Relaxed structures from a DFT study of the reaction Si2H6(g) → Si2H5* + H* (dissociative adsorption) at the two atoms of one dimer (bare Ge and bare Ge) on otherwise H-covered Ge(001)-2×1

They can include metastable forms and reference structures, such as a clean host or a free molecule. Learned potentials proposed many of the starting structures, and made any amorphous part.

A slab (Ge112H52Si2), relaxed in r2SCAN+rVV10 with the first 64 atoms held:
166
Lattice="16.001 0 0 0 16.001 0 0 0 27.5" pbc="T T F"
H 2 0.829 6
H 6 0.829 6
H 10.001 0.829 6
H 14.001 0.829 6
H 2 3.171 6
H 6 3.171 6
H 10.001 3.171 6
H 14.001 3.171 6
H 2 4.829 6
H 6 4.829 6
H 10.001 4.829 6
H 14.001 4.829 6
H 2 7.171 6
H 6 7.171 6
H 10.001 7.171 6
H 14.001 7.171 6
H 2 8.83 6
H 6 8.83 6
H 10.001 8.83 6
H 14.001 8.83 6
H 2 11.172 6
H 6 11.172 6
H 10.001 11.172 6
H 14.001 11.172 6
H 2 12.83 6
H 6 12.83 6
H 10.001 12.83 6
H 14.001 12.83 6
H 2 15.172 6
H 6 15.172 6
H 10.001 15.172 6
H 14.001 15.172 6
Ge 2 2 7
Ge 6 2 7
Ge 10.001 2 7
Ge 14.001 2 7
Ge 2 6 7
Ge 6 6 7
Ge 10.001 6 7
Ge 14.001 6 7
Ge 2 10.001 7
Ge 6 10.001 7
Ge 10.001 10.001 7
Ge 14.001 10.001 7
Ge 2 14.001 7
Ge 6 14.001 7
Ge 10.001 14.001 7
Ge 14.001 14.001 7
Ge 0 2 8.414
Ge 4 2 8.414
Ge 8.001 2 8.414
Ge 12.001 2 8.414
Ge 0 6 8.414
Ge 4 6 8.414
Ge 8.001 6 8.414
Ge 12.001 6 8.414
Ge 0 10.001 8.414
Ge 4 10.001 8.414
Ge 8.001 10.001 8.414
Ge 12.001 10.001 8.414
Ge 0 14.001 8.414
Ge 4 14.001 8.414
Ge 8.001 14.001 8.414
Ge 12.001 14.001 8.414
Ge 4.033 0 9.824
Ge 7.971 0 9.823
Ge 12.033 -0.001 9.821
Ge 15.97 -0.001 9.82
Ge 4.028 4 9.823
Ge 7.969 4.002 9.825
Ge 12.028 4.002 9.825
Ge 15.962 4.001 9.824
Ge 4.029 7.999 9.822
Ge 7.973 8 9.821
Ge 12.04 7.999 9.821
Ge 15.967 8 9.822
Ge 4.029 12.001 9.821
Ge 7.971 12 9.824
Ge 12.036 12.002 9.82
Ge 15.966 12 9.823
Ge 10.003 0.002 11.149
Ge 1.996 3.998 11.147
Ge 1.998 7.998 11.148
Ge 10.005 8.001 11.144
Ge 1.999 12 11.147
Ge 10.005 12.009 11.147
Ge 2 15.998 11.147
Ge 9.996 4.005 11.159
Ge 6.003 0 11.324
Ge 5.998 3.997 11.321
Ge 13.994 4.007 11.325
Ge 6.001 7.997 11.314
Ge 14.005 8.001 11.325
Ge 5.999 12.005 11.317
Ge 13.999 11.994 11.325
Ge 14.003 15.999 11.316
Ge 1.996 1.997 12.509
Ge 10.005 2 12.513
Ge 1.993 5.997 12.512
Ge 10.033 6.015 12.53
Ge 1.998 9.999 12.511
Ge 10.051 10 12.504
Ge 2 13.998 12.512
Ge 10.007 14.004 12.514
Ge 6.002 2.001 12.789
Ge 13.997 1.997 12.772
Ge 5.987 6.001 12.782
Ge 13.972 6.005 12.792
Ge 5.991 9.996 12.769
Ge 13.978 9.998 12.792
Ge 6.004 14 12.788
Ge 14 14 12.777
Ge 8.124 10.039 14.031
Ge 0.11 1.995 14.063
Ge 3.877 1.996 14.07
Ge 8.125 1.999 14.074
Ge 11.889 2.007 14.071
Ge 0.1 5.998 14.058
Ge 3.872 5.992 14.08
Ge 8.104 5.972 14.081
Ge 11.883 6.115 14.133
Ge 11.886 9.891 14.126
Ge 0.108 10.001 14.06
Ge 3.88 10 14.073
Ge 0.116 13.998 14.069
Ge 3.882 13.999 14.072
Ge 8.125 14 14.076
Ge 11.889 13.993 14.074
Ge 9.063 8.016 15.049
Ge 8.764 0 15.336
Ge 11.261 0.001 15.33
Ge 0.73 3.999 15.321
Ge 3.222 3.988 15.332
Ge 8.804 3.988 15.335
Ge 11.298 4.036 15.308
Ge 0.729 7.998 15.32
Ge 3.221 7.999 15.322
Ge 0.748 11.995 15.329
Ge 3.244 12 15.333
Ge 8.796 12.002 15.326
Ge 11.292 11.964 15.308
Ge 0.748 15.999 15.329
Ge 3.243 15.999 15.332
Ge 11.505 8.007 15.764
H 5.828 5.604 16.634
H 6.201 9.23 16.617
H 0.213 -0.001 16.772
H 3.779 0.001 16.775
H 8.228 0.001 16.779
H 11.791 0.003 16.775
H 0.2 3.996 16.766
H 3.739 3.976 16.781
H 8.257 3.998 16.774
H 11.791 3.991 16.766
H 0.208 7.998 16.768
H 3.736 8.007 16.776
H 0.215 11.995 16.773
H 3.783 11.995 16.776
H 8.227 11.956 16.757
H 11.786 12.005 16.767
H 8.328 8.116 16.894
Si 6.969 8.377 17.554
Si 6.036 6.271 17.943
H 4.745 6.403 18.66
H 6.986 5.482 18.765
H 7.302 9.137 18.784

A slab (Ge112H52Si2), relaxed in r2SCAN+rVV10 with the first 64 atoms held:
166
Lattice="16.001 0 0 0 16.001 0 0 0 27.5" pbc="T T F"
H 2 0.829 6
H 6 0.829 6
H 10.001 0.829 6
H 14.001 0.829 6
H 2 3.171 6
H 6 3.171 6
H 10.001 3.171 6
H 14.001 3.171 6
H 2 4.829 6
H 6 4.829 6
H 10.001 4.829 6
H 14.001 4.829 6
H 2 7.171 6
H 6 7.171 6
H 10.001 7.171 6
H 14.001 7.171 6
H 2 8.83 6
H 6 8.83 6
H 10.001 8.83 6
H 14.001 8.83 6
H 2 11.172 6
H 6 11.172 6
H 10.001 11.172 6
H 14.001 11.172 6
H 2 12.83 6
H 6 12.83 6
H 10.001 12.83 6
H 14.001 12.83 6
H 2 15.172 6
H 6 15.172 6
H 10.001 15.172 6
H 14.001 15.172 6
Ge 2 2 7
Ge 6 2 7
Ge 10.001 2 7
Ge 14.001 2 7
Ge 2 6 7
Ge 6 6 7
Ge 10.001 6 7
Ge 14.001 6 7
Ge 2 10.001 7
Ge 6 10.001 7
Ge 10.001 10.001 7
Ge 14.001 10.001 7
Ge 2 14.001 7
Ge 6 14.001 7
Ge 10.001 14.001 7
Ge 14.001 14.001 7
Ge 0 2 8.414
Ge 4 2 8.414
Ge 8.001 2 8.414
Ge 12.001 2 8.414
Ge 0 6 8.414
Ge 4 6 8.414
Ge 8.001 6 8.414
Ge 12.001 6 8.414
Ge 0 10.001 8.414
Ge 4 10.001 8.414
Ge 8.001 10.001 8.414
Ge 12.001 10.001 8.414
Ge 0 14.001 8.414
Ge 4 14.001 8.414
Ge 8.001 14.001 8.414
Ge 12.001 14.001 8.414
Ge 4.033 0 9.823
Ge 7.971 0 9.823
Ge 12.035 0.001 9.82
Ge 15.971 0 9.82
Ge 4.028 4 9.821
Ge 7.97 4.001 9.823
Ge 12.031 4.001 9.824
Ge 15.964 4 9.822
Ge 4.029 8.001 9.822
Ge 7.973 8.001 9.822
Ge 12.038 8 9.823
Ge 15.966 8.001 9.821
Ge 4.029 12.001 9.822
Ge 7.97 11.999 9.825
Ge 12.032 11.999 9.824
Ge 15.964 12 9.823
Ge 2.001 0.001 11.148
Ge 10.004 0.002 11.146
Ge 1.996 3.999 11.146
Ge 1.998 8.001 11.147
Ge 10.004 8.002 11.147
Ge 1.997 12.001 11.148
Ge 9.999 4.001 11.155
Ge 10.001 12 11.155
Ge 6.002 0 11.322
Ge 14.004 0.001 11.315
Ge 5.999 3.994 11.316
Ge 13.998 4.007 11.325
Ge 6.002 8.003 11.314
Ge 14.005 7.999 11.326
Ge 5.999 12.003 11.319
Ge 13.998 11.992 11.326
Ge 1.999 2 12.511
Ge 10.007 1.998 12.514
Ge 1.993 5.999 12.507
Ge 10.04 6.01 12.523
Ge 1.996 10.001 12.512
Ge 10.041 9.993 12.524
Ge 1.998 14.001 12.51
Ge 10.01 14.004 12.51
Ge 6.003 2 12.787
Ge 14 2 12.776
Ge 5.987 6.002 12.769
Ge 13.978 6.002 12.793
Ge 5.989 10 12.78
Ge 13.977 9.995 12.794
Ge 6 14 12.785
Ge 13.999 14.003 12.772
Ge 0.116 2.001 14.068
Ge 3.881 2 14.071
Ge 8.125 1.998 14.074
Ge 11.889 2.007 14.072
Ge 0.108 6 14.062
Ge 3.875 5.997 14.066
Ge 8.104 5.958 14.06
Ge 11.888 6.11 14.129
Ge 11.887 9.883 14.132
Ge 0.106 9.998 14.061
Ge 3.874 10.003 14.08
Ge 8.113 10.029 14.067
Ge 0.112 14.004 14.064
Ge 3.879 14.002 14.072
Ge 8.125 14.006 14.065
Ge 11.891 13.994 14.071
Ge 9.058 7.987 15.055
Ge 0.748 0.001 15.329
Ge 3.243 0.001 15.332
Ge 11.261 -0.001 15.329
Ge 0.747 4.004 15.327
Ge 3.243 3.999 15.33
Ge 8.798 3.988 15.334
Ge 11.294 4.035 15.309
Ge 0.741 7.999 15.325
Ge 3.236 7.994 15.325
Ge 0.732 12 15.322
Ge 3.224 12.007 15.332
Ge 8.806 12.017 15.32
Ge 11.301 11.964 15.307
Ge 8.764 15.999 15.334
Ge 11.501 7.991 15.761
H 5.85 10.384 16.493
H 0.213 -0.001 16.771
H 3.779 0.001 16.775
H 11.79 -0.001 16.775
H 0.215 4.001 16.771
H 3.782 4.006 16.772
H 8.235 4.015 16.767
H 11.788 3.993 16.767
H 8.071 7.882 16.802
H 0.215 7.998 16.771
H 3.773 7.978 16.767
H 0.203 12.002 16.767
H 3.74 12.018 16.783
H 8.25 12.021 16.758
H 11.786 12.01 16.768
H 8.226 15.994 16.776
H 9.35 9.64 17.856
Si 6.16 10.118 17.919
Si 8.116 8.836 18.003
H 5.041 9.377 18.548
H 6.378 11.397 18.638
H 8.232 7.937 19.177
